Relaxed structures from a DFT study of these cases:
- an O vacancy with added F near the interface of amorphous SiO2 on amorphous InGaZnO4
- an O vacancy near the interface of amorphous SiO2 on amorphous InGaZnO4

They can include metastable forms and reference structures, such as a clean host or a free molecule. Learned potentials proposed many of the starting structures, and made any amorphous part.

A periodic cell (FGa20In20O149Si35Zn20, charge +2, net moment 1 μB), relaxed in r2SCAN:
245
Lattice="11 0 0 0 11 0 0 0 26.3236" pbc="T T T"
Si 9.357 10.074 0.108
O 4.749 10.256 0.145
O 7.661 9.947 0.19
O 6.753 1.871 0.415
O 9.806 0.53 0.512
Zn 8.878 2.126 0.539
O 1.574 7.444 0.519
O 4.673 3.717 0.59
Zn 0.462 5.766 0.581
Ga 6.313 0.132 0.739
O 2.162 2.48 0.745
O 2.086 10.383 0.836
In 5.421 5.776 0.912
O 9.552 6.009 0.988
O 6.614 7.483 1.168
O 10.037 9.01 1.164
In 8.618 7.574 1.837
Ga 0.948 8.713 1.867
Zn 3.035 3.85 1.96
O 9.116 3.211 2.13
In 1.905 0.981 2.205
O 1.097 4.707 2.198
O 6.095 10.793 2.521
Zn 4.651 9.371 2.642
O 4.325 5.392 2.679
O 2.768 8.439 2.814
Ga 10.739 3.573 2.856
O 0.027 7.46 3.074
O 6.046 2.82 3.19
O 0.753 10.213 3.178
Zn 7.892 2.411 3.313
O 3.538 10.921 3.34
O 0.509 2.001 3.403
O 3.188 2.528 3.457
O 8.179 8.527 3.647
Zn 3.719 6.983 3.73
Ga 5.566 4.488 3.781
O 7.024 5.614 3.875
Zn 0.847 5.882 3.864
Zn 7.456 10.283 3.858
In 5.055 1.197 4.024
Ga 2.296 9.794 4.127
O 8.585 0.845 4.224
O 5.17 8.249 4.268
O 10.39 4.487 4.497
In 10.662 0.557 4.684
In 9.979 8.137 4.737
Zn 6.861 7.392 4.805
O 2.447 6.139 4.945
Ga 2.543 2.192 5.158
In 8.427 4.896 5.283
O 6.264 10.928 5.33
O 1.745 0.545 5.449
O 4.776 4.578 5.448
O 7.253 3.188 5.647
O 2.686 9.009 5.705
O 8.615 6.905 5.835
O 10.388 9.812 5.8
O 4.25 1.87 5.941
Zn 5.098 9.351 5.961
O 0.219 6.976 6.069
In 7.913 1.283 6.321
O 10.075 1.799 6.343
O 1.851 3.545 6.272
Zn 10.857 3.589 6.316
Ga 3.161 4.945 6.279
Ga 1.951 7.482 6.431
Ga 5.632 3.5 6.74
O 6.231 7.941 6.931
O 9.4 4.691 7.257
In 2.08 10.479 7.272
O 3.187 6.434 7.412
Ga 10.008 6.504 7.421
F 8.104 10.396 7.458
O 4.277 10.148 7.584
Ga 4.513 0.977 7.68
O 6.145 1.809 7.654
Zn 10.423 9.439 7.691
O 6.47 4.886 7.779
O 3.962 3.91 7.887
Ga 7.546 8.619 7.983
Zn 5.282 6.601 8.076
O 1.469 8.571 8.062
O 2.766 1.255 8.299
O 9.252 8.016 8.276
Zn 10.355 1.577 8.351
O 8.47 2.16 8.478
Ga 2.383 3.042 8.476
O 0.351 10.93 8.476
Ga 7.938 4.01 8.595
O 0.397 6.053 8.684
O 0.539 3.185 8.777
In 2.221 7.001 9.371
Ga 6.811 1.474 9.471
O 4.321 7.678 9.477
O 6.905 9.15 9.615
O 5.043 0.708 9.747
Ga 10.759 4.636 9.659
Zn 4.899 4.235 9.789
In 4.794 9.625 9.787
O 8.922 4.938 9.887
O 6.631 3.275 10.014
Zn 0.928 9.758 10.098
O 3.174 3.095 10.257
O 6.193 6.016 10.502
O 3.4 5.637 10.552
O 2.832 10.134 10.751
O 10.258 10.407 10.842
In 3.101 1.156 10.893
O 7.626 0.721 10.958
In 8.345 9.651 11.03
O 1.338 8.047 11.06
Ga 7.894 5.876 11.177
O 0.506 5.014 11.31
Ga 4.722 6.775 11.286
O 9.78 2.59 11.411
Zn 2.352 4.313 11.511
O 8.901 7.35 11.655
Ga 10.534 0.953 11.831
O 1.253 1.61 11.924
In 7.773 2.68 11.866
O 4.759 8.539 12.034
In 0.119 6.94 12.337
O 5.708 2.623 12.523
Zn 10.571 3.901 12.636
O 7.672 4.682 12.585
In 2.682 8.959 12.744
O 3.583 1.125 13.002
O 7.557 9.491 12.952
O 4.512 5.756 13.054
O 9.897 0.095 13.404
O 2.402 4.188 13.442
O 2.155 6.896 13.388
Si 5.051 1.491 13.535
Zn 8.502 7.868 13.592
Ga 5.736 9.162 13.571
O 5.898 0.149 13.712
O 10.229 5.555 13.657
O 10.39 8.436 13.657
O 1.35 10.219 13.739
In 5.996 4.43 13.827
Zn 7.894 0.208 13.877
In 1.838 2.017 13.941
Si 3.066 5.636 13.895
O 8.188 2.125 14.026
O 10.829 2.705 14.139
Si 10.815 9.925 14.129
O 6.592 7.675 14.395
O 4.054 9.206 14.519
O 5.075 2.651 14.694
Si 9.442 2.578 14.988
Si 9.769 5.487 15.209
O 8.652 6.68 15.424
O 9.082 4.063 15.532
O 3.427 5.629 15.47
O 6.386 5.266 15.584
Si 6.999 6.723 15.663
O 10.35 10.05 15.69
O 2.293 1.984 15.872
O 0.052 5.699 16.14
Si 4.024 9.649 16.108
O 9.696 1.566 16.213
O 5.358 10.548 16.287
O 7.875 10.774 16.421
O 2.719 10.479 16.539
Si 9.485 0.021 16.65
O 4.409 3.689 17
Si 3.596 5.077 16.997
Si 2.474 0.995 17.114
O 6.639 7.407 17.067
O 4.191 8.4 17.097
Si 6.494 0.15 17.249
O 6.273 1.75 17.364
O 2.1 4.893 17.604
Si 0.596 5.494 17.643
Si 5.24 7.466 17.901
O 3.76 1.407 18.033
Si 4.947 2.507 17.953
O 4.468 6.053 17.959
O 1.187 1.018 18.083
O 9.892 10.771 18.177
O 0.615 6.976 18.292
O 10.595 4.533 18.48
O 6.472 10.499 18.726
Si 10.911 0.731 19.015
O 10.048 2.069 19.301
O 5.713 8.054 19.339
O 5.357 3.11 19.398
O 2.628 8.07 19.639
Si 1.17 7.367 19.746
Si 10.344 3.579 19.766
Si 5.865 9.581 19.915
O 4.343 9.955 20.342
O 0.37 0.035 20.384
O 3.137 4.029 20.414
O 0.175 8.404 20.484
O 1.323 6.017 20.612
O 0.675 3.493 20.667
Si 4.715 3.866 20.664
O 9.131 4.141 20.706
O 5.284 5.373 20.87
Si 3.342 8.813 20.898
Si 1.785 4.556 21.098
Si 0.624 9.738 21.303
O 6.729 9.743 21.262
O 2.181 9.568 21.731
O 4.074 7.662 21.792
O 4.977 3.018 22.013
Si 5.036 6.399 22.098
Si 8.843 3.966 22.289
O 7.555 3.035 22.539
O 6.502 6.949 22.461
O 1.952 4.65 22.697
O 10.798 9.881 22.662
O 6.066 0.828 22.836
Si 6.735 10.356 22.785
O 8.924 8.041 22.872
Si 6.119 2.424 22.984
O 10.19 3.414 22.991
O 8.568 5.4 23.071
O 8.307 10.598 23.132
O 4.397 5.535 23.345
Si 7.881 6.881 23.252
Si 9.444 9.496 23.406
Si 2.945 5.02 23.899
O 6.044 9.384 23.858
O 5.787 2.854 24.52
Si 10.599 3.408 24.562
O 2.367 6.311 24.713
O 0.759 2.313 24.823
O 2.992 3.667 24.815
O 7.606 6.93 24.865
O 9.755 9.465 24.987
O 2.851 9.055 25.094
O 3.012 0.886 25.172
O 10.927 4.888 25.186
O 9.147 3.136 25.286
Si 2.263 2.338 25.443
In 8.729 5.234 25.613
In 6.181 8.433 25.628
Si 2.766 7.532 25.698
Si 3.157 10.434 25.928
Si 5.969 3.184 26.089
O 4.321 7.237 26.17
O 6.899 4.526 26.314

A periodic cell (FGa20In20O149Si35Zn20, charge +1), relaxed in HSE06:
245
Lattice="11 0 0 0 11 0 0 0 26.3236" pbc="T T T"
O 4.765 10.297 0.043
Si 9.33 10.062 0.087
O 7.638 9.946 0.192
O 9.784 0.529 0.407
O 6.733 1.877 0.415
Zn 8.871 2.13 0.509
O 1.563 7.473 0.522
O 4.663 3.734 0.566
Zn 0.432 5.789 0.578
Ga 6.289 0.136 0.727
O 2.167 2.484 0.723
O 2.143 10.428 0.832
In 5.393 5.78 0.901
O 9.522 6.046 0.963
O 6.61 7.465 1.117
O 10.014 9.033 1.168
In 8.59 7.603 1.805
Ga 0.942 8.702 1.901
Zn 3.011 3.847 1.964
O 9.093 3.201 2.109
In 1.921 0.99 2.203
O 1.057 4.702 2.181
O 6.068 10.766 2.5
O 4.322 5.386 2.673
Zn 4.636 9.361 2.716
Ga 10.712 3.558 2.843
O 2.767 8.441 2.833
O 0.019 7.459 3.083
O 0.76 10.21 3.149
O 6.003 2.793 3.195
O 0.452 1.962 3.333
Zn 7.864 2.432 3.308
O 3.13 2.508 3.442
O 3.534 10.916 3.371
O 8.163 8.524 3.61
Ga 5.541 4.465 3.79
Zn 3.69 6.968 3.757
Zn 7.456 10.288 3.842
O 7.004 5.572 3.875
Zn 0.822 5.861 3.867
In 5.058 1.166 4.044
Ga 2.272 9.807 4.146
O 8.567 0.856 4.207
O 5.16 8.216 4.31
O 10.363 4.47 4.48
In 10.642 0.556 4.662
In 9.942 8.117 4.727
Zn 6.858 7.361 4.779
O 2.422 6.116 4.945
Ga 2.544 2.163 5.165
In 8.415 4.901 5.3
O 6.273 10.902 5.324
O 1.715 0.522 5.423
O 4.742 4.541 5.45
O 7.248 3.19 5.615
O 2.624 8.988 5.71
O 10.343 9.807 5.748
O 8.575 6.906 5.791
O 4.235 1.82 5.906
Zn 5.135 9.307 6.015
O 0.173 6.984 6.074
In 7.915 1.308 6.304
O 10.069 1.797 6.312
O 1.849 3.522 6.255
Zn 10.856 3.585 6.313
Ga 3.142 4.936 6.304
Ga 1.904 7.464 6.449
Ga 5.64 3.526 6.754
O 6.257 7.94 7.025
O 9.415 4.71 7.24
In 2.075 10.466 7.266
O 3.017 6.373 7.446
Ga 10.019 6.5 7.458
F 8.115 10.438 7.453
O 6.128 1.818 7.613
Zn 10.462 9.423 7.642
O 4.266 10.138 7.576
Ga 4.504 0.967 7.665
O 6.544 4.902 7.717
O 3.966 3.865 7.891
Ga 7.578 8.687 7.998
O 1.453 8.581 8.08
O 2.749 1.243 8.206
O 9.261 8.031 8.243
Zn 10.343 1.567 8.338
O 8.459 2.17 8.426
Zn 5.605 6.595 8.385
Ga 2.365 2.997 8.469
O 0.339 10.924 8.459
Ga 7.947 4.002 8.593
O 0.373 6.074 8.734
O 0.527 3.193 8.753
Ga 6.777 1.504 9.438
In 2.248 6.98 9.379
O 4.311 7.677 9.494
O 6.919 9.196 9.624
O 5.021 0.709 9.7
Ga 10.769 4.629 9.675
Zn 4.814 4.095 9.824
In 4.782 9.625 9.782
O 6.614 3.315 9.934
O 8.934 4.906 9.889
Zn 0.942 9.752 10.111
O 3.108 3.033 10.253
O 6.279 6.175 10.421
O 3.482 5.579 10.549
O 2.85 10.151 10.773
O 7.652 0.753 10.86
O 10.298 10.437 10.884
In 3.153 1.15 11.038
In 8.359 9.755 11.011
O 1.365 8.018 11.059
Ga 7.921 5.851 11.197
O 0.523 4.994 11.321
Ga 4.763 6.746 11.322
O 9.762 2.56 11.456
Zn 2.361 4.308 11.523
O 8.963 7.289 11.669
Ga 10.582 0.965 11.917
In 7.737 2.66 11.86
O 1.289 1.631 12.015
O 4.763 8.524 12.042
In 0.119 6.935 12.339
O 5.708 2.513 12.351
Zn 10.563 3.883 12.646
O 7.588 4.655 12.562
In 2.706 8.932 12.761
O 7.586 9.509 12.898
O 3.607 1.149 13.094
O 4.562 5.737 13.063
O 9.916 0.071 13.449
O 2.195 6.886 13.37
O 2.455 4.202 13.454
Ga 5.758 9.21 13.548
Si 5.12 1.561 13.554
Zn 8.503 7.88 13.555
O 5.927 0.154 13.68
O 10.243 5.536 13.663
O 10.394 8.409 13.683
O 1.359 10.145 13.742
Zn 7.897 0.21 13.919
In 5.959 4.255 13.895
Si 3.119 5.649 13.896
In 1.923 2.105 14.025
O 8.231 2.124 14.036
O 10.863 2.704 14.151
Si 10.831 9.891 14.155
O 6.63 7.748 14.395
O 4.084 9.226 14.517
O 5.123 2.575 14.78
Si 9.48 2.574 14.996
Si 9.767 5.486 15.208
O 8.651 6.67 15.41
O 6.371 5.308 15.534
O 3.429 5.657 15.479
O 9.113 4.053 15.551
Si 7 6.742 15.627
O 10.37 10.029 15.718
O 2.099 2.028 15.992
O 0.039 5.735 16.146
Si 4.059 9.702 16.088
O 9.742 1.561 16.221
O 5.393 10.591 16.282
O 7.899 10.809 16.43
O 2.753 10.536 16.497
Si 9.513 0.023 16.658
Si 3.594 5.13 17.012
O 6.65 7.422 17.041
O 4.388 3.749 17.07
O 4.218 8.467 17.096
Si 6.515 0.198 17.247
Si 2.467 1.008 17.152
O 6.303 1.791 17.4
O 2.095 4.973 17.617
Si 0.583 5.537 17.643
Si 4.956 2.537 17.945
Si 5.261 7.512 17.874
O 3.784 1.426 18.015
O 4.459 6.123 17.956
O 1.264 0.907 18.222
O 9.906 10.773 18.189
O 0.572 7.013 18.305
O 10.595 4.561 18.479
O 6.493 10.532 18.719
Si 10.915 0.711 19.055
O 10.086 2.08 19.276
O 5.741 8.088 19.317
O 5.355 3.099 19.416
O 2.609 8.128 19.612
Si 10.343 3.591 19.746
Si 1.172 7.392 19.74
Si 5.882 9.61 19.892
O 4.36 9.977 20.326
O 0.258 0.034 20.469
O 3.122 3.981 20.453
O 0.183 8.399 20.523
O 1.382 6.036 20.579
O 0.652 3.534 20.674
Si 4.706 3.848 20.671
O 9.111 4.122 20.677
O 5.241 5.368 20.861
Si 3.343 8.85 20.867
Si 1.782 4.572 21.096
O 6.742 9.771 21.241
Si 0.619 9.735 21.339
O 2.194 9.616 21.706
O 4.058 7.682 21.751
O 4.989 3.014 22.024
Si 5.004 6.412 22.068
Si 8.833 3.964 22.261
O 6.474 6.947 22.426
O 7.563 3.019 22.529
O 1.917 4.7 22.695
O 10.841 9.81 22.732
O 8.9 8.027 22.833
Si 6.767 10.359 22.765
O 6.091 0.825 22.857
Si 6.131 2.42 22.986
O 10.179 3.434 22.977
O 8.539 5.4 23.016
O 8.345 10.592 23.093
Si 7.854 6.872 23.21
O 4.359 5.572 23.325
Si 9.441 9.457 23.401
O 6.099 9.369 23.83
Si 2.918 5.053 23.892
O 5.803 2.862 24.517
Si 10.579 3.447 24.546
O 2.352 6.335 24.725
O 0.74 2.36 24.819
O 2.973 3.693 24.794
O 7.58 6.913 24.82
O 9.689 9.387 24.988
O 2.982 0.911 25.124
O 2.833 9.078 25.086
O 10.893 4.928 25.166
O 9.134 3.175 25.273
Si 2.248 2.362 25.425
In 8.702 5.256 25.606
In 6.173 8.438 25.604
Si 2.752 7.563 25.701
Si 3.163 10.47 25.895
Si 5.964 3.195 26.085
O 4.305 7.258 26.167
O 6.885 4.537 26.315
